Relaxed surfaces of Zn2P2SeS5 (P21/m)

Miller indices refer to the conventional cell with roughly a = 6.0 Å, b = 10.3 Å, c = 6.7 Å, beta = 107.4°. A slab's termination, or an adsorbate's site, needn't be the most stable one. Unless it was free, the lattice is the bulk crystal's, which may come from another functional.

A (001) slab (8 P, 20 S, 4 Se and 8 Zn atoms), relaxed in r2SCAN+rVV10:
40
Lattice="5.9734 0 0 0 10.2629 0 0 0 23.6686" pbc="T T F"
Se 3.536 2.566 6.795
S 0.485 0.849 6.934
S 0.485 4.282 6.934
S 0.461 7.697 6.944
S 3.493 6.003 6.967
S 3.493 9.391 6.967
P 1.452 2.566 7.413
P 4.475 7.697 7.479
Zn 1.489 5.982 8.527
Zn 1.489 9.413 8.527
Zn 4.483 0.847 8.552
Zn 4.483 4.285 8.552
P 1.506 2.566 9.612
P 4.529 7.697 9.678
S 2.488 0.868 10.118
S 5.515 2.566 10.135
S 2.488 4.263 10.118
S 5.491 5.979 10.159
S 5.491 9.416 10.159
Se 2.433 7.697 10.272
Se 1.547 2.566 13.396
S 4.462 0.847 13.51
S 4.462 4.284 13.51
S 4.439 7.697 13.534
S 1.492 6 13.55
S 1.492 9.395 13.55
P 5.425 2.566 13.99
P 2.474 7.697 14.056
Zn 2.491 0.85 15.142
Zn 2.491 4.281 15.142
Zn 5.471 5.978 15.117
Zn 5.471 9.416 15.117
P 5.478 2.566 16.189
P 2.528 7.697 16.255
S 0.487 0.872 16.702
S 3.52 2.566 16.724
S 0.487 4.26 16.702
S 3.496 5.981 16.735
S 3.496 9.414 16.735
Se 0.444 7.697 16.874

A (011) slab (8 P, 20 S, 4 Se and 8 Zn atoms), relaxed in r2SCAN+rVV10 with the first 18 atoms held:
40
Lattice="5.9734 0 0 -1.993 12.0753 0 0 0 26.5188" pbc="T T F"
P 1.451 1.594 10.962
Zn 4.48 3.672 11.026
S -1.505 11.96 11.442
S -0.488 5.938 11.467
S 2.467 4.453 12.354
S 1.514 10.505 12.378
P 1.496 2.744 12.816
Zn 4.48 0.728 12.852
S -0.461 3.017 13.257
S 4.442 9.058 13.262
P 2.484 9.332 13.703
Zn -0.5 11.347 13.667
S 2.467 1.57 14.141
S 1.514 7.623 14.165
S 5.485 0.115 15.077
S 4.468 6.137 15.052
Zn -0.5 8.403 15.493
P 2.529 10.481 15.557
S 3.226 7.252 6.986
S 0.192 5.609 7.606
P 4.28 6.038 8.209
Zn 1.385 7.491 8.444
S 3.329 4.33 8.797
S -0.337 8.798 9.486
S 0.459 2.799 9.652
P 4.594 7.181 10.076
Zn 1.475 5.064 10.213
Se 3.534 1.276 10.436
Se 2.526 7.557 10.68
Se 1.454 4.518 15.839
Se 0.446 10.799 16.082
Zn 2.506 7.011 16.306
P -0.613 4.895 16.443
S 3.521 9.276 16.867
S 4.317 3.277 17.033
S 0.652 7.745 17.722
Zn 2.595 4.585 18.074
P -0.3 6.038 18.31
S 3.788 6.466 18.913
S 0.755 4.824 19.532

A (111) slab (16 P, 40 S, 8 Se and 16 Zn atoms), relaxed in r2SCAN+rVV10 with the first 36 atoms held:
80
Lattice="10.1956 0 0 4.6673 10.919 0 0 0 29.1541" pbc="T T F"
Zn 9.006 3.731 11.637
S 8.812 9.162 11.639
S 6.472 3.679 11.675
Zn 11.385 9.171 11.692
P 6.031 1.743 12.039
P 8.367 7.222 11.983
S 4.177 1.464 12.806
Se 6.376 6.928 12.792
S 11.547 6.909 12.844
Se 9.348 1.445 12.858
P 9.693 6.631 13.612
P 7.356 1.151 13.667
Zn 6.718 4.642 14.013
S 4.145 4.683 13.978
S 9.252 4.695 13.975
S 6.472 10.137 14.021
Zn 9.006 10.121 13.958
S 11.579 10.13 14.012
Zn 4.338 2.459 15.141
S 4.145 7.889 15.142
S 9.252 7.882 15.133
S 1.804 2.406 15.179
S 6.912 2.418 15.176
Zn 6.718 7.898 15.196
P 1.363 0.47 15.542
P 3.7 5.949 15.487
S 9.705 0.191 16.31
S 6.88 5.637 16.348
Se 11.904 5.656 16.296
Se 4.681 0.172 16.362
P 5.026 5.358 17.116
P 7.356 10.798 17.171
Zn 2.051 3.369 17.517
S 4.585 3.422 17.479
Zn 4.338 8.849 17.462
S 6.912 8.858 17.516
S 3.227 6.953 6.826
S 0.855 1.476 6.892
S 13.246 10.264 7.737
S 10.846 4.778 7.797
P 12.951 8.333 8.225
P 10.605 2.844 8.304
Zn 2.996 5.111 8.26
Zn 5.358 10.556 8.362
Se 3.814 2.886 8.939
S 5.994 8.371 9.059
Se 10.988 8.078 9.199
S 8.793 2.594 9.253
P 1.896 2.498 9.895
P 4.187 7.979 9.863
S 1.55 0.578 10.439
S 3.819 6.057 10.396
S 6.424 0.469 10.502
Zn 8.919 0.55 10.472
S 8.781 5.931 10.468
Zn 11.357 5.998 10.533
S 11.586 3.78 11.428
S 13.878 9.26 11.398
S 9.666 3.32 17.726
S 12.042 8.76 17.756
Zn 9.895 1.103 18.622
S 2.275 1.17 18.686
S 9.506 6.523 18.715
S 4.632 6.631 18.652
Zn 12.333 6.551 18.682
S 7.237 1.044 18.758
P 9.161 4.602 19.26
P 11.537 10.041 19.291
S 2.264 4.507 19.901
Se 4.736 9.941 19.955
S 9.73 9.648 20.095
Se 7.243 4.214 20.215
Zn 10.366 7.463 20.792
Zn 8.061 1.989 20.894
P 10.647 4.257 20.85
P 12.968 9.687 20.929
S 10.406 2.322 21.357
S 12.674 7.755 21.417
S 7.83 0.148 22.328
S 10.201 5.625 22.262

A (001) slab (12 P, 30 S, 6 Se and 12 Zn atoms), relaxed in r2SCAN+rVV10 with the first 20 atoms held:
60
Lattice="5.9734 0 0 0 10.2629 0 0 0 30.0315" pbc="T T F"
Se 1.551 2.566 13.333
S 4.468 0.86 13.41
S 4.468 4.271 13.41
S 1.514 6.002 13.439
S 4.442 7.697 13.428
S 1.514 9.393 13.439
P 5.432 2.566 13.903
P 2.484 7.697 13.947
Zn 5.474 5.965 14.979
Zn 5.474 9.429 14.979
Zn 2.487 0.834 15.053
Zn 2.487 4.298 15.053
P 5.477 2.566 16.084
P 2.529 7.697 16.128
S 0.474 0.87 16.592
S 3.519 2.566 16.603
S 0.474 4.261 16.592
S 3.492 5.992 16.621
S 3.492 9.403 16.621
Se 0.436 7.697 16.699
Se 3.536 2.566 6.701
S 0.484 0.85 6.84
S 0.484 4.282 6.84
S 0.461 7.697 6.847
S 3.494 6.003 6.87
S 3.494 9.392 6.87
P 1.451 2.566 7.32
P 4.476 7.697 7.383
Zn 1.49 5.981 8.431
Zn 1.49 9.414 8.431
Zn 4.482 0.847 8.458
Zn 4.482 4.285 8.458
P 1.505 2.566 9.519
P 4.526 7.697 9.582
S 2.488 0.868 10.024
S 5.513 2.566 10.042
S 2.488 4.263 10.024
S 5.49 5.98 10.063
S 5.49 9.414 10.063
Se 2.429 7.697 10.173
Se 5.531 2.566 19.858
S 2.47 0.849 19.968
S 2.47 4.283 19.968
S 5.473 6 20.008
S 2.447 7.697 19.989
S 5.473 9.395 20.008
P 3.435 2.566 20.45
P 0.482 7.697 20.513
Zn 0.498 0.849 21.601
Zn 0.498 4.282 21.601
Zn 3.479 5.978 21.573
Zn 3.479 9.416 21.573
P 3.485 2.566 22.649
P 0.536 7.697 22.712
S 4.467 0.871 23.161
S 1.526 2.566 23.184
S 4.467 4.26 23.161
S 1.504 5.981 23.191
S 1.504 9.413 23.191
Se 4.425 7.697 23.33
